Relaxed structures: GeSb4S7

In GeSb4S7, one Ge atom in 4 was replaced by Ag or Pb. All runs used one cell of 48 atoms, in which the atoms and the lattice relaxed.

GeSb4S7 (P21/m), relaxed in LDA (CP2K):
{"group": "P2_1/m", "cell": {"a": 10.943, "b": 3.798, "c": 13.479, "beta": 105.15}, "sites": [["Ge", "2e", 0.1265, 0.75, 0.288], ["S", "2e", 0.0097, 0.75, 0.6152], ["S", "2e", 0.0222, 0.75, 0.8905], ["S", "2e", 0.2468, 0.25, 0.8183], ["S", "2e", 0.2549, 0.25, 0.2413], ["S", "2e", 0.2658, 0.75, 0.4612], ["S", "2e", 0.3868, 0.75, 0.0445], ["S", "2e", 0.4544, 0.25, 0.6835], ["Sb", "2e", 0.1569, 0.25, 0.5535], ["Sb", "2e", 0.1646, 0.25, 0.9808], ["Sb", "2e", 0.4219, 0.75, 0.8697], ["Sb", "2e", 0.4426, 0.25, 0.3891]]}

Ag substituting for Ge in GeSb4S7 (P21/m), 1 in 4, relaxed in r2SCAN+rVV10 (our DFT code):
48
Lattice="0 -7.5951 0 11.3184 0 0.0566 -3.6229 -3.7976 13.466" pbc="T T T"
Sb 9.389 -4.747 0.394
Sb 9.365 -0.949 0.441
S 4.267 -4.747 0.614
S 4.262 -0.949 0.606
S 10.622 -6.623 1.532
S 10.622 -2.871 1.532
Sb 6.049 -6.646 1.717
Sb 6.049 -2.848 1.717
S 7.807 -4.747 2.388
S 7.807 -0.949 2.419
S 2.072 -6.726 3.255
S 2.072 -2.768 3.255
Ge 0.604 -8.545 3.884
Ag 0.463 -4.747 3.889
S 4.928 -4.747 4.249
S 5.018 -8.545 4.362
Sb 3.567 -6.648 5.168
Sb 3.567 -2.845 5.168
S 9.855 -6.582 5.293
S 9.855 -2.912 5.293
Sb 8.151 -4.747 6.028
S 1.32 -8.545 6.203
Sb 7.834 -8.545 6.228
S 1.319 -4.747 6.466
S 6.377 -6.654 7.29
S 6.377 -2.84 7.29
Sb -0.212 -6.624 7.389
Sb -0.212 -2.87 7.389
S -2.176 -8.545 8.244
S -2.074 -4.747 8.196
Sb 4.109 -8.545 8.281
Sb 3.992 -4.747 8.276
S 2.731 -6.677 9.264
S 2.731 -2.816 9.264
Ge 7.203 -6.656 9.541
Ge 7.203 -2.838 9.541
S 5.622 -4.747 10.141
S 5.648 -8.545 10.196
S -0.138 -10.443 11.137
S -0.138 -6.646 11.137
Sb 1.605 -8.545 11.815
Sb 1.64 -4.747 11.828
S -2.952 -8.545 12.041
S -2.949 -4.747 12.047
S 3.412 -10.451 12.925
S 3.412 -6.638 12.925
Sb -1.691 -10.444 13.143
Sb -1.691 -6.645 13.143

Ag substituting for Ge in GeSb4S7 (P21/m), 1 in 4, relaxed in rVV10 (our DFT code):
48
Lattice="0 -7.7864 0 11.3502 0 0.0257 -3.6703 -3.8932 13.5773" pbc="T T T"
Sb 9.407 -4.867 0.345
Sb 9.388 -0.973 0.369
S 4.24 -4.867 0.604
S 4.236 -0.973 0.601
S 10.661 -6.8 1.498
S 10.661 -2.933 1.498
Sb 6.088 -6.815 1.733
Sb 6.088 -2.919 1.733
S 7.843 -4.867 2.435
S 7.844 -0.973 2.445
S 2.046 -6.876 3.224
S 2.046 -2.857 3.224
Ge 0.523 -8.76 3.881
Ag 0.417 -4.867 3.916
S 4.969 -4.867 4.273
S 5.045 -8.76 4.356
Sb 3.567 -6.813 5.176
Sb 3.567 -2.92 5.176
S 9.852 -6.739 5.275
S 9.852 -2.994 5.275
Sb 8.098 -4.867 6.059
Sb 7.845 -8.76 6.236
S 1.322 -8.76 6.253
S 1.34 -4.867 6.486
S 6.36 -6.829 7.319
S 6.36 -2.904 7.319
Sb -0.206 -6.792 7.457
Sb -0.206 -2.942 7.457
S -2.16 -8.76 8.329
S -2.095 -4.867 8.29
Sb 4.094 -8.76 8.367
Sb 4.004 -4.867 8.365
S 2.672 -6.838 9.323
S 2.672 -2.895 9.323
Ge 7.249 -6.822 9.634
Ge 7.249 -2.911 9.634
S 5.646 -8.76 10.32
S 5.633 -4.867 10.277
S -0.193 -10.708 11.177
S -0.193 -6.811 11.177
Sb 1.564 -8.76 11.88
Sb 1.569 -4.867 11.881
S -3.012 -8.76 12.146
S -3.013 -4.867 12.155
S 3.422 -10.709 13.007
S 3.422 -6.811 13.007
Sb -1.732 -10.707 13.278
Sb -1.732 -6.813 13.278

Ag substituting for Ge in GeSb4S7 (P21/m), 1 in 4, relaxed in LDA (CP2K):
48
Lattice="0 -7.5731 0 10.9012 0 0.0402 -3.5066 -3.7865 13.0104" pbc="T T T"
Sb 9.043 -4.733 0.273
Sb 9.033 -0.947 0.273
S 4.03 -4.733 0.602
S 4.032 -0.947 0.596
S 10.254 -6.622 1.485
S 10.254 -2.845 1.485
Sb 5.833 -6.629 1.723
Sb 5.833 -2.837 1.723
S 7.559 -4.733 2.391
S 7.562 -0.947 2.389
S 1.915 -6.673 3.101
S 1.915 -2.794 3.101
Ge 0.437 -8.52 3.737
Ag 0.336 -4.733 3.781
S 4.807 -4.733 4.104
S 4.867 -8.52 4.165
Sb 3.415 -6.625 5.037
S 9.515 -6.555 5.018
S 9.515 -2.912 5.018
Sb 3.415 -2.841 5.037
Sb 7.701 -4.733 5.811
Sb 7.618 -8.52 5.86
S 1.312 -8.52 6.004
S 1.354 -4.733 6.213
S 6.117 -6.636 7.013
S 6.117 -2.83 7.013
Sb -0.176 -6.61 7.218
Sb -0.176 -2.856 7.218
S -2.068 -8.52 8.001
Sb 3.965 -8.52 7.957
S -2.032 -4.733 8.003
Sb 3.863 -4.733 7.954
S 2.561 -6.662 8.946
S 2.561 -2.805 8.946
Ge 7.032 -6.624 9.256
Ge 7.032 -2.843 9.256
S 5.477 -8.52 9.896
S 5.452 -4.733 9.87
S -0.203 -10.417 10.666
S -0.203 -6.623 10.666
Sb 1.53 -8.52 11.339
Sb 1.531 -4.733 11.336
S -2.9 -8.52 11.603
S -2.907 -4.733 11.617
S 3.329 -10.411 12.453
S 3.329 -6.628 12.453
Sb -1.658 -10.412 12.802
Sb -1.658 -6.627 12.802

Pb substituting for Ge in GeSb4S7 (P21/m), 1 in 4, relaxed in r2SCAN+rVV10 (our DFT code):
48
Lattice="0 -7.6637 0 11.3142 0 0.0201 -3.6678 -3.8319 13.5892" pbc="T T T"
Sb 9.342 -4.79 0.302
Sb 9.291 -0.958 0.365
S 4.314 -4.79 0.601
S 4.308 -0.958 0.596
S 10.626 -6.691 1.389
S 10.626 -2.888 1.389
Sb 6.061 -6.706 1.705
Sb 6.061 -2.873 1.705
S 7.844 -4.79 2.348
S 7.828 -0.958 2.391
S 2.151 -6.814 3.292
S 2.151 -2.765 3.292
Pb 0.144 -4.79 3.773
Ge 0.612 -8.622 3.901
S 4.968 -4.79 4.316
S 5.046 -8.622 4.414
Sb 3.617 -6.707 5.235
Sb 3.617 -2.873 5.235
S 9.725 -6.705 5.381
S 9.725 -2.874 5.381
S 1.265 -8.622 6.243
Sb 8.002 -4.79 6.174
Sb 7.792 -8.622 6.307
S 1.25 -4.79 6.38
S 6.349 -6.7 7.382
S 6.349 -2.88 7.382
Sb -0.253 -6.698 7.451
Sb -0.253 -2.882 7.451
S -2.161 -8.622 8.33
S -2.089 -4.79 8.295
Sb 4.023 -8.622 8.354
Sb 3.992 -4.79 8.363
S 2.679 -6.718 9.31
S 2.679 -2.861 9.31
Ge 7.162 -6.718 9.654
Ge 7.162 -2.862 9.654
S 5.588 -4.79 10.239
S 5.592 -8.622 10.251
S -0.139 -10.535 11.245
S -0.139 -6.709 11.245
Sb 1.569 -8.622 11.91
Sb 1.62 -4.79 11.932
S -2.956 -8.622 12.112
S -2.945 -4.79 12.109
S 3.393 -10.551 13.043
S 3.393 -6.692 13.043
Sb -1.735 -10.541 13.22
Sb -1.735 -6.702 13.22

Pb substituting for Ge in GeSb4S7 (P21/m), 1 in 4, relaxed in rVV10 (our DFT code):
48
Lattice="0 -7.8401 0 11.3384 0 -0.0033 -3.7039 -3.9201 13.7074" pbc="T T T"
Sb 9.366 -4.9 0.244
Sb 9.314 -0.98 0.306
S 4.276 -4.9 0.591
S 4.269 -0.98 0.586
S 10.665 -6.848 1.37
S 10.665 -2.952 1.37
Sb 6.093 -6.86 1.721
Sb 6.093 -2.94 1.721
S 7.874 -4.9 2.384
S 7.86 -0.98 2.423
S 2.137 -6.969 3.252
S 2.137 -2.831 3.252
Pb 0.114 -4.9 3.773
Ge 0.549 -8.82 3.906
S 5.017 -4.9 4.335
S 5.089 -8.82 4.425
Sb 3.615 -6.861 5.234
Sb 3.615 -2.939 5.234
S 9.72 -6.864 5.379
S 9.72 -2.936 5.379
Sb 7.958 -4.9 6.228
S 1.295 -8.82 6.297
Sb 7.806 -8.82 6.332
S 1.286 -4.9 6.42
S 6.321 -6.855 7.437
S 6.321 -2.945 7.437
Sb -0.239 -6.851 7.516
Sb -0.239 -2.95 7.516
S -2.156 -8.82 8.443
S -2.098 -4.9 8.407
Sb 4.018 -8.82 8.452
Sb 3.994 -4.9 8.463
S 2.622 -6.873 9.386
S 2.622 -2.927 9.386
Ge 7.204 -6.87 9.76
Ge 7.204 -2.93 9.76
S 5.592 -8.82 10.393
S 5.587 -4.9 10.389
S -0.196 -10.778 11.286
S -0.196 -6.862 11.286
Sb 1.52 -8.82 11.975
Sb 1.557 -4.9 11.991
S -3.012 -8.82 12.232
S -3.006 -4.9 12.232
S 3.403 -10.793 13.128
S 3.403 -6.847 13.128
Sb -1.766 -10.785 13.366
Sb -1.766 -6.855 13.366

Pb substituting for Ge in GeSb4S7 (P21/m), 1 in 4, relaxed in LDA (CP2K):
48
Lattice="0 -7.6338 0 10.9245 0 0.0099 -3.5529 -3.8169 13.1152" pbc="T T T"
Sb 9.03 -4.771 0.191
Sb 8.972 -0.954 0.219
S 4.08 -4.771 0.581
S 4.078 -0.954 0.576
S 10.286 -6.683 1.355
S 10.286 -2.859 1.355
Sb 5.846 -6.68 1.708
Sb 5.846 -2.862 1.708
S 7.601 -4.771 2.345
S 7.586 -0.954 2.362
S 2.036 -6.8 3.105
S 2.036 -2.742 3.105
Pb 0.145 -4.771 3.612
Ge 0.461 -8.588 3.74
S 4.919 -8.588 4.232
S 4.846 -4.771 4.156
Sb 3.465 -6.682 5.087
S 9.404 -6.701 5.121
Sb 3.465 -2.86 5.087
S 9.404 -2.841 5.121
Sb 7.644 -4.771 5.916
S 1.276 -8.588 6.04
Sb 7.554 -8.588 5.979
S 1.286 -4.771 6.141
S 6.09 -6.669 7.124
S 6.09 -2.873 7.124
Sb -0.223 -6.675 7.266
Sb -0.223 -2.867 7.266
Sb 3.912 -8.588 8.03
Sb 3.886 -4.771 8.043
S -2.086 -8.588 8.121
S -2.053 -4.771 8.093
S 2.532 -6.695 8.993
S 2.532 -2.847 8.993
Ge 7.015 -6.684 9.367
Ge 7.015 -2.858 9.367
S 5.444 -8.588 9.96
S 5.435 -4.771 9.965
S -0.206 -10.497 10.746
S -0.206 -6.679 10.746
Sb 1.497 -8.588 11.409
Sb 1.517 -4.771 11.415
S -2.909 -8.588 11.666
S -2.904 -4.771 11.665
S 3.306 -10.501 12.547
S 3.306 -6.675 12.547
Sb -1.7 -10.502 12.853
Sb -1.7 -6.674 12.853
